Relaxed surfaces of HfZrO4 (P21)

Miller indices refer to the conventional cell with roughly a = 5.1 Å, b = 5.2 Å, c = 5.3 Å, beta = 99.5°. A slab's termination, or an adsorbate's site, needn't be the most stable one. Unless it was free, the lattice is the bulk crystal's, which may come from another functional.

A (102) slab (8 Hf, 32 O and 8 Zr atoms), relaxed in r2SCAN:
48
Lattice="5.2051 0 0 0 12.3058 0 0 0 22.699" pbc="T T F"
O 0.942 11.46 7.326
O 1.65 5.304 7.354
Zr 2.241 0.581 7.888
O 1.234 2.381 7.947
Hf 0.365 6.716 7.914
O 1.383 8.513 7.941
O 3.758 2.184 8.269
O 4.072 8.313 8.272
Hf 2.604 3.939 8.492
Zr 0.009 10.093 8.484
O 4.194 5.372 8.611
O 3.59 11.512 8.623
O 1.557 0.566 9.731
Hf 0.058 2.135 9.724
O 1.03 6.718 9.738
Zr 2.551 8.287 9.723
O 1.242 3.934 10.028
O 1.375 10.085 10.046
O 3.786 3.629 10.452
O 4.038 9.794 10.472
Zr 4.884 5.433 10.712
Hf 2.924 11.584 10.697
O 4.258 0.734 10.849
O 3.519 6.87 10.883
O 0.916 2.18 11.816
O 1.655 8.316 11.85
Zr 2.281 3.617 11.987
Hf 0.322 9.772 12.002
O 1.184 5.421 12.247
O 1.435 11.562 12.227
O 3.845 5.116 12.671
O 3.977 11.271 12.653
Zr 5.154 0.763 12.976
O 3.632 2.332 12.961
Hf 2.66 6.915 12.975
O 4.159 8.484 12.968
O 1.591 3.678 14.088
O 0.988 9.844 14.076
Hf 0.001 5.111 14.207
Zr 2.611 11.263 14.214
O 1.469 0.737 14.427
O 1.156 6.866 14.43
O 3.986 0.538 14.758
Hf 2.967 2.334 14.785
O 3.837 6.669 14.752
Zr 4.843 8.469 14.811
O 4.253 3.747 15.345
O 3.545 9.896 15.373

A (102) slab with F added as an adsorbate (1 F, 8 Hf, 32 O and 8 Zr atoms, net moment 0.5 μB), relaxed in r2SCAN with the first 24 atoms held:
49
Lattice="5.2051 0 0 0 12.3058 0 0 0 22.699" pbc="T T F"
O 1.65 5.304 6.104
O 0.942 11.46 6.076
Zr 2.241 0.581 6.638
O 1.234 2.381 6.697
Hf 0.365 6.716 6.664
O 1.383 8.513 6.691
O 3.758 2.184 7.019
O 4.072 8.313 7.022
Hf 2.604 3.939 7.242
Zr 0.009 10.093 7.234
O 4.194 5.372 7.361
O 3.59 11.512 7.373
O 1.557 0.566 8.481
Hf 0.058 2.135 8.474
O 1.03 6.718 8.488
Zr 2.551 8.287 8.473
O 1.242 3.934 8.778
O 1.375 10.085 8.796
O 3.786 3.629 9.202
O 4.038 9.794 9.222
Hf 2.924 11.584 9.447
Zr 4.884 5.433 9.462
O 4.258 0.734 9.599
O 3.519 6.87 9.633
O 0.884 2.201 10.571
O 1.652 8.327 10.599
Hf 0.311 9.784 10.746
Zr 2.321 3.573 10.794
O 1.202 5.428 10.999
O 1.427 11.553 10.961
O 3.864 5.121 11.413
O 3.958 11.284 11.41
Zr 5.067 0.829 11.694
Hf 2.663 6.914 11.694
O 4.155 8.498 11.719
O 3.575 2.294 11.766
O 0.963 9.849 12.83
O 1.616 3.731 12.87
Hf 0.033 5.123 12.944
Zr 2.545 11.235 12.947
O 1.391 0.689 13.176
O 1.16 6.897 13.196
O 3.884 0.568 13.512
O 3.829 6.69 13.479
Zr 4.818 8.494 13.575
Hf 2.89 2.465 13.831
O 4.292 3.817 14.075
O 3.515 9.905 14.108
F 2.234 2.227 15.616

A (102) slab with F added as an adsorbate (1 F, 8 Hf, 32 O and 8 Zr atoms, net moment 1 μB), relaxed in r2SCAN with the first 24 atoms held:
49
Lattice="5.2051 0 0 0 12.3058 0 0 0 22.699" pbc="T T F"
O 1.65 5.304 6.104
O 0.942 11.46 6.076
Zr 2.241 0.581 6.638
O 1.234 2.381 6.697
Hf 0.365 6.716 6.664
O 1.383 8.513 6.691
O 3.758 2.184 7.019
O 4.072 8.313 7.022
Hf 2.604 3.939 7.242
Zr 0.009 10.093 7.234
O 4.194 5.372 7.361
O 3.59 11.512 7.373
O 1.557 0.566 8.481
Hf 0.058 2.135 8.474
O 1.03 6.718 8.488
Zr 2.551 8.287 8.473
O 1.242 3.934 8.778
O 1.375 10.085 8.796
O 3.786 3.629 9.202
O 4.038 9.794 9.222
Hf 2.924 11.584 9.447
Zr 4.884 5.433 9.462
O 4.258 0.734 9.599
O 3.519 6.87 9.633
O 0.918 2.189 10.564
O 1.68 8.334 10.61
Zr 2.288 3.631 10.732
Hf 0.279 9.729 10.808
O 1.184 5.412 10.984
O 1.416 11.567 10.98
O 3.86 5.126 11.428
O 3.957 11.279 11.395
Zr 5.15 0.761 11.693
O 3.632 2.342 11.71
Hf 2.753 6.981 11.697
O 4.203 8.462 11.767
O 1.613 3.681 12.841
Hf 0.06 5.085 12.943
O 0.954 9.898 12.863
Zr 2.577 11.272 12.952
O 1.465 0.767 13.192
O 1.245 6.817 13.188
O 3.992 0.558 13.487
Hf 2.987 2.353 13.545
O 3.943 6.695 13.496
Zr 4.915 8.608 13.859
O 4.279 3.755 14.08
O 3.497 9.964 14.108
F 0.387 8.37 15.644

A (102) slab (8 Hf, 32 O and 8 Zr atoms), relaxed in HSE06+D4 with the first 24 atoms held:
48
Lattice="5.2051 0 0 0 12.3058 0 0 0 22.699" pbc="T T F"
O 1.65 5.304 6.104
O 0.942 11.46 6.076
Zr 2.241 0.581 6.638
O 1.234 2.381 6.697
Hf 0.365 6.716 6.664
O 1.383 8.513 6.691
O 3.758 2.184 7.019
O 4.072 8.313 7.022
Hf 2.604 3.939 7.242
Zr 0.009 10.093 7.234
O 4.194 5.372 7.361
O 3.59 11.512 7.373
O 1.557 0.566 8.481
Hf 0.058 2.135 8.474
O 1.03 6.718 8.488
Zr 2.551 8.287 8.473
O 1.242 3.934 8.778
O 1.375 10.085 8.796
O 3.786 3.629 9.202
O 4.038 9.794 9.222
Hf 2.924 11.584 9.447
Zr 4.884 5.433 9.462
O 4.258 0.734 9.599
O 3.519 6.87 9.633
O 0.915 2.183 10.552
O 1.666 8.321 10.572
Zr 2.279 3.614 10.72
Hf 0.324 9.771 10.736
O 1.176 5.411 10.98
O 1.437 11.56 10.969
O 3.839 5.114 11.393
O 3.979 11.274 11.381
Zr 5.149 0.766 11.692
O 3.624 2.33 11.678
Hf 2.661 6.917 11.694
O 4.17 8.483 11.689
O 1.595 3.677 12.802
O 0.991 9.837 12.798
Hf 0 5.113 12.925
Zr 2.609 11.266 12.927
O 1.467 0.73 13.139
O 1.148 6.868 13.145
O 3.979 0.536 13.455
Hf 2.961 2.329 13.497
O 3.84 6.676 13.458
Zr 4.844 8.471 13.517
O 4.252 3.739 14.051
O 3.548 9.896 14.063

A (102) slab with F added as an adsorbate (1 F, 8 Hf, 32 O and 8 Zr atoms, net moment 1 μB), relaxed in HSE06+D4 with the first 24 atoms held:
49
Lattice="5.2051 0 0 0 12.3058 0 0 0 22.699" pbc="T T F"
O 1.65 5.304 6.104
O 0.942 11.46 6.076
Zr 2.241 0.581 6.638
O 1.234 2.381 6.697
Hf 0.365 6.716 6.664
O 1.383 8.513 6.691
O 3.758 2.184 7.019
O 4.072 8.313 7.022
Hf 2.604 3.939 7.242
Zr 0.009 10.093 7.234
O 4.194 5.372 7.361
O 3.59 11.512 7.373
O 1.557 0.566 8.481
Hf 0.058 2.135 8.474
O 1.03 6.718 8.488
Zr 2.551 8.287 8.473
O 1.242 3.934 8.778
O 1.375 10.085 8.796
O 3.786 3.629 9.202
O 4.038 9.794 9.222
Hf 2.924 11.584 9.447
Zr 4.884 5.433 9.462
O 4.258 0.734 9.599
O 3.519 6.87 9.633
O 0.889 2.212 10.564
O 1.646 8.324 10.562
Hf 0.298 9.769 10.724
Zr 2.327 3.573 10.781
O 1.409 11.538 10.933
O 1.193 5.404 10.979
O 3.851 5.108 11.386
O 3.945 11.306 11.401
Zr 5.13 0.815 11.659
Hf 2.648 6.921 11.672
O 4.131 8.508 11.689
O 3.551 2.225 11.801
O 1.624 3.761 12.843
O 0.954 9.835 12.786
Hf 0.023 5.175 12.91
Zr 2.489 11.213 12.891
O 1.412 0.65 13.107
O 1.133 6.933 13.124
O 3.816 6.7 13.44
O 3.911 0.61 13.492
Zr 4.791 8.482 13.528
Hf 2.878 2.542 13.823
O 3.525 9.938 14.048
O 4.293 3.855 14.052
F 2.239 2.21 15.601
